Relaxed structures from a DFT study of a free-standing (001) film of 6 cation layers cut from polar orthorhombic (Pca21) Hf0.5Zr0.5O2; polar axis c, Hf and Zr in alternate planes, at -3% biaxial strain, with 1 × (OH⁻ added on the positive face and H⁺ added on the negative face) per 25 Å² cell

They can include metastable forms, forms that only their symmetry keeps from distorting, and reference structures, such as a clean host or a free molecule. Many lattices were held, and may come from another functional. Learned potentials proposed many of the starting structures, and made any amorphous part.

A film (2 H, 6 Hf, 25 O and 6 Zr atoms), relaxed in r2SCAN+rVV10:
39
Lattice="4.887 0 0 -0.0016 5.0914 0 0 0 30.1" pbc="T T F"
H 3.476 4.633 7.001
O 2.748 3.969 7.091
O 4.506 0.652 7.72
O 0.637 3.013 8.209
Zr 3.695 2.433 8.39
Hf 1.262 4.852 8.424
O 2.277 1.233 9.47
O 2.762 3.818 9.675
O 4.438 1.969 10.404
O 0.476 4.564 10.375
Zr 1.348 2.72 10.877
Hf 3.569 0.18 10.955
O 2.191 1.297 12.16
O 2.676 3.862 12.212
O 4.473 0.609 12.878
O 0.417 3.162 12.857
Zr 3.575 2.381 13.493
Hf 1.317 4.91 13.499
O 2.2 1.223 14.77
O 2.669 3.788 14.783
O 4.471 1.915 15.442
O 0.373 4.461 15.41
Hf 3.546 0.172 16.078
Zr 1.316 2.713 16.074
O 2.204 1.306 17.372
O 2.673 3.866 17.363
O 4.488 0.637 17.996
O 0.395 3.184 18.006
Zr 3.59 2.378 18.68
Hf 1.296 4.924 18.66
O 2.188 1.244 19.937
O 2.649 3.807 19.888
O 0.321 4.443 20.584
O 4.473 1.921 20.765
Hf 3.443 0.14 21.204
Zr 1.43 2.771 21.278
O 2.536 3.97 22.441
O 2.222 1.349 22.606
H 1.879 0.593 23.099

A film (2 H, 6 Hf, 25 O and 6 Zr atoms), relaxed in r2SCAN+rVV10:
39
Lattice="4.887 0 0 -0.0016 5.0914 0 0 0 30.3" pbc="T T F"
H 3.504 4.619 7.012
O 2.775 3.955 7.103
O 4.533 0.639 7.729
O 0.664 2.999 8.22
Zr 3.722 2.418 8.402
Hf 1.289 4.838 8.434
O 2.302 1.219 9.479
O 2.787 3.804 9.686
O 4.462 1.954 10.413
O 0.5 4.551 10.385
Zr 1.372 2.707 10.886
Hf 3.593 0.166 10.965
O 2.213 1.284 12.167
O 2.699 3.849 12.223
O 4.494 0.598 12.888
O 0.439 3.148 12.865
Zr 3.594 2.369 13.502
Hf 1.337 4.897 13.509
O 2.222 1.212 14.774
O 2.69 3.776 14.796
O 0.393 4.448 15.413
O 4.49 1.906 15.458
Hf 3.567 0.161 16.086
Zr 1.338 2.701 16.082
O 2.224 1.288 17.365
O 2.694 3.863 17.385
O 4.521 0.622 17.998
O 0.432 3.172 18.017
Zr 3.606 2.378 18.65
Hf 1.308 4.899 18.703
O 2.252 1.243 19.883
O 2.708 3.782 19.959
O 4.562 1.898 20.648
O 0.402 4.46 20.672
Hf 3.487 0.203 21.2
Zr 1.461 2.64 21.275
O 2.299 1.321 22.439
O 2.774 3.906 22.598
H 2.387 4.458 23.288

A film (2 H, 6 Hf, 25 O and 6 Zr atoms), relaxed in r2SCAN+rVV10:
39
Lattice="4.887 0 0 -0.0016 5.0914 0 0 0 30.2" pbc="T T F"
H 1.378 1.956 7.021
O 2.085 1.286 7.153
O 0.427 3.179 7.819
O 4.252 0.48 8.253
Zr 3.612 2.3 8.459
Hf 1.179 4.953 8.511
O 2.629 3.797 9.566
O 2.126 1.253 9.749
O 4.389 2.004 10.458
O 0.416 4.505 10.466
Hf 3.524 0.182 10.969
Zr 1.305 2.714 11.026
O 2.685 3.864 12.243
O 2.207 1.294 12.294
O 4.491 0.616 12.906
O 0.433 3.155 12.989
Zr 3.574 2.366 13.575
Hf 1.317 4.922 13.581
O 2.208 1.221 14.865
O 2.679 3.791 14.851
O 4.48 1.91 15.517
O 0.382 4.468 15.498
Hf 3.552 0.17 16.164
Zr 1.322 2.717 16.15
O 2.678 3.865 17.441
O 2.209 1.309 17.455
O 4.491 0.638 18.08
O 0.399 3.185 18.082
Hf 1.302 4.926 18.74
Zr 3.595 2.379 18.761
O 2.193 1.245 20.018
O 2.654 3.809 19.967
O 0.326 4.443 20.663
O 4.479 1.922 20.846
Hf 3.449 0.141 21.284
Zr 1.436 2.772 21.357
O 2.542 3.97 22.52
O 2.227 1.35 22.686
H 1.884 0.593 23.179
